Relaxed crystal structures

Li2SiO3 (C2/m), relaxed in r2SCAN:
{"group": "C2/m", "cell": {"a": 4.722, "b": 8.166, "c": 4.928, "beta": 109.01}, "sites": [["Li", "2b", 0, 0.5, 0], ["Li", "2c", 0, 0, 0.5], ["Li", "4h", 0, 0.6592, 0.5], ["Si", "4g", 0, 0.1676, 0], ["O", "4i", 0.2047, 0, 0.2141], ["O", "8j", 0.2561, 0.3164, 0.2123]]}

Li3SiBO5 (P21), relaxed in r2SCAN:
{"group": "P2_1", "cell": {"a": 8.139, "b": 4.62, "c": 4.742, "beta": 106.95}, "sites": [["Li", "2a", 0.0847, 0.9878, 0.6331], ["Li", "2a", 0.2955, 0.98, 0.2177], ["Li", "2a", 0.4995, 0.9872, 0.8213], ["B", "2a", 0.911, -0.0241, 0.0158], ["Si", "2a", 0.7101, 0.0144, 0.416], ["O", "2a", 0.9452, 0.2979, 0.0159], ["O", "2a", 0.7154, 0.3592, 0.4097], ["O", "2a", 0.124, 0.3989, 0.6997], ["O", "2a", 0.2482, 0.4086, 0.2319], ["O", "2a", 0.4716, 0.3924, 0.7743]]}

Li7Si2O6(AsO4) (Cm), relaxed in r2SCAN:
{"group": "Cm", "cell": {"a": 5.13, "b": 15.669, "c": 4.954, "beta": 89.98}, "sites": [["As", "2a", 0.333, 0, 0.5], ["Si", "4b", -0.0219, 0.1999, 0.0151], ["Li", "2a", -0.0069, 0, 0.9923], ["Li", "4b", 0.5087, 0.0985, 0.9956], ["Li", "4b", 0.8387, 0.1038, 0.4999], ["Li", "4b", 0.3217, 0.2001, 0.488], ["O", "2a", 0.0209, 0, 0.3951], ["O", "4b", 0.4811, 0.0896, 0.3864], ["O", "4b", 0.9849, 0.2034, 0.3364], ["O", "2a", 0.3502, 0, 0.8419], ["O", "4b", 0.8652, 0.1142, 0.8873], ["O", "4b", 0.2858, 0.2185, 0.9007]]}

Li10CrSi3O14 (P1), relaxed in r2SCAN:
{"group": "P1", "cell": {"a": 11.196, "b": 5.379, "c": 4.79, "alpha": 89.96, "beta": 90.21, "gamma": 103.44}, "sites": [["Si", "1a", 0.927, 0.049, 0], ["Si", "1a", 0.0728, 0.9511, 0.5022], ["Cr", "1a", 0.3535, 0.7507, 0.0282], ["Si", "1a", 0.6415, 0.2374, 0.5205], ["Li", "1a", 0.0578, 0.609, 0.0181], ["Li", "1a", 0.9171, 0.3972, 0.5143], ["Li", "1a", 0.2083, 0.1811, 0.0197], ["Li", "1a", 0.7722, 0.7904, 0.5121], ["Li", "1a", 0.7817, 0.4705, 0.0124], ["Li", "1a", 0.1989, 0.5061, 0.5067], ["Li", "1a", 0.66, 0.937, 0.0193], ["Li", "1a", 0.362, 0.1154, 0.5048], ["Li", "1a", 0.5119, 0.3234, 0.0256], ["Li", "1a", 0.5191, 0.664, 0.4959], ["O", "1a", 0.9552, 0.0376, 0.3461], ["O", "1a", 0.052, 0.9678, 0.8502], ["O", "1a", 0.0699, 0.6621, 0.4191], ["O", "1a", 0.9331, 0.3375, 0.9146], ["O", "1a", 0.1968, 0.1579, 0.4225], ["O", "1a", 0.8093, 0.8363, 0.9157], ["O", "1a", 0.3545, 0.7441, 0.37], ["O", "1a", 0.6413, 0.2413, 0.8599], ["O", "1a", 0.6419, 0.9482, 0.4129], ["O", "1a", 0.3506, 0.0412, 0.9229], ["O", "1a", 0.7628, 0.445, 0.4103], ["O", "1a", 0.228, 0.5438, 0.9192], ["O", "1a", 0.5145, 0.3194, 0.4155], ["O", "1a", 0.4754, 0.6686, 0.9152]]}

Li7Si2O6(AsO4) (Pmn21), relaxed in r2SCAN:
{"group": "Pmn2_1", "cell": {"a": 15.551, "b": 5.387, "c": 4.755}, "sites": [["Si", "4b", 0.1987, 0.0844, 0], ["As", "2a", 0, 0.4165, 0.5254], ["Li", "4b", 0.2986, 0.571, 0.0121], ["Li", "4b", 0.4016, 0.0877, 0.0109], ["Li", "4b", 0.1045, 0.5827, 0.0072], ["Li", "2a", 0, 0.0748, 0.0065], ["O", "4b", 0.2156, 0.0576, 0.35], ["O", "4b", 0.2977, 0.6292, 0.4162], ["O", "4b", 0.3859, 0.0661, 0.4169], ["O", "2a", 0, 0.4234, 0.8795], ["O", "2a", 0, 0.1172, 0.4165], ["O", "4b", 0.0895, 0.5646, 0.4127]]}

Li7Si2O6(AsO4) (P21), relaxed in r2SCAN:
{"group": "P2_1", "cell": {"a": 15.564, "b": 4.757, "c": 5.385, "beta": 89.81}, "sites": [["Si", "2a", 0.0979, 0.001, 0.3371], ["Si", "2a", 0.8001, 0, 0.8327], ["As", "2a", 0.3992, 0.024, 0.8316], ["Li", "2a", 0.1975, 0.0125, 0.8215], ["Li", "2a", 0.3003, 0.0117, 0.3372], ["Li", "2a", 0.9019, 0.0108, 0.3158], ["Li", "2a", 0.005, 0.0106, 0.8395], ["Li", "2a", 0.4981, 0.0095, 0.3318], ["Li", "2a", 0.6034, 0.0084, 0.8286], ["Li", "2a", 0.7059, 0.0073, 0.3326], ["O", "2a", 0.1147, 0.3497, 0.3104], ["O", "2a", 0.1964, 0.4175, 0.8804], ["O", "2a", 0.2846, 0.4168, 0.3163], ["O", "2a", 0.3991, 0.3787, 0.8256], ["O", "2a", 0.8167, 0.3499, 0.8042], ["O", "2a", 0.9005, 0.4173, 0.3759], ["O", "2a", 0.9865, 0.4176, 0.8135], ["O", "2a", 0.6027, 0.4158, 0.8691], ["O", "2a", 0.5113, 0.4125, 0.3177], ["O", "2a", 0.6906, 0.4133, 0.3161]]}
